Relaxed point defects in GaFe2V3O12 (Cmcm)

Each is one defect in a periodic cell, named by the atoms that it adds and removes. Nearby atoms may have rearranged, and its site needn't be the most stable one. Unless it was free, the lattice is the bulk crystal's, which may come from another functional.

One interstitial H atom (Fe8Ga4HO48V12, net moment 1 μB), relaxed in r2SCAN+U with the lattice free:
73
Lattice="-5.6007 0 0.0001 -5.6007 -8.2555 0.0075 -11.2018 -0.0164 18.4503" pbc="T T T"
O -5.613 -6.329 0.144
O -2.813 -2.16 0.192
V -5.612 -5.291 1.436
O -7.045 -4.274 1.4
O -4.179 -4.275 1.4
V -2.813 -1.154 1.511
O -4.307 -0.171 1.495
O -1.318 -0.171 1.495
H -5.615 -2.412 2.271
O -11.214 -6.216 2.842
O -8.413 -2.107 2.857
Fe -11.214 -8.124 3.046
Fe -8.412 -4.134 3.047
O -5.613 -1.993 3.15
O -8.413 -6.142 3.272
O -12.52 -8.074 4.605
O -9.908 -8.074 4.605
V -8.413 -7.091 4.609
O -9.795 -3.965 4.743
O -7.031 -3.965 4.743
V -5.613 -3.009 4.658
O -5.613 -1.948 5.904
O -8.413 -6.108 5.955
Fe -11.214 -8.222 6.167
Fe -8.413 -4.16 6.214
O -11.214 -6.274 6.388
O -8.413 -2.168 6.383
V -11.214 -5.317 7.745
V -8.413 -1.191 7.719
O -9.9 -0.2 7.717
O -6.927 -0.2 7.717
O -12.694 -4.324 7.763
O -9.733 -4.324 7.763
O -11.214 -6.333 9.047
O -8.413 -2.191 9.039
Ga -5.613 -0.024 9.223
Ga -14.014 -4.136 9.254
O -14.014 -6.084 9.428
O -11.214 -1.962 9.418
O -15.496 -8.088 10.726
O -12.532 -8.088 10.726
V -14.014 -7.094 10.739
O -12.695 -3.957 10.736
O -9.733 -3.957 10.736
V -11.214 -2.962 10.738
O -14.014 -6.126 12.084
O -11.214 -1.992 12.079
Fe -14.014 -4.147 12.294
Fe -11.214 -0.014 12.28
O -16.814 -6.305 12.497
O -14.014 -2.179 12.493
V -16.815 -5.322 13.834
O -15.337 -4.333 13.832
O -12.691 -4.333 13.832
V -14.014 -1.194 13.828
O -12.534 -0.206 13.827
O -9.893 -0.206 13.827
O -16.815 -6.303 15.17
O -14.014 -2.176 15.162
Fe -16.814 -8.268 15.389
Fe -14.014 -4.145 15.385
O -14.014 -6.12 15.582
O -11.214 -1.988 15.599
O -21.094 -8.09 16.937
O -18.136 -8.09 16.936
V -19.615 -7.089 16.929
O -18.296 -3.945 16.926
O -15.333 -3.944 16.926
V -16.814 -2.957 16.94
O -19.614 -6.08 18.237
O -16.815 -1.958 18.273
Ga -16.815 -8.269 18.434
Ga -14.014 -4.122 18.439
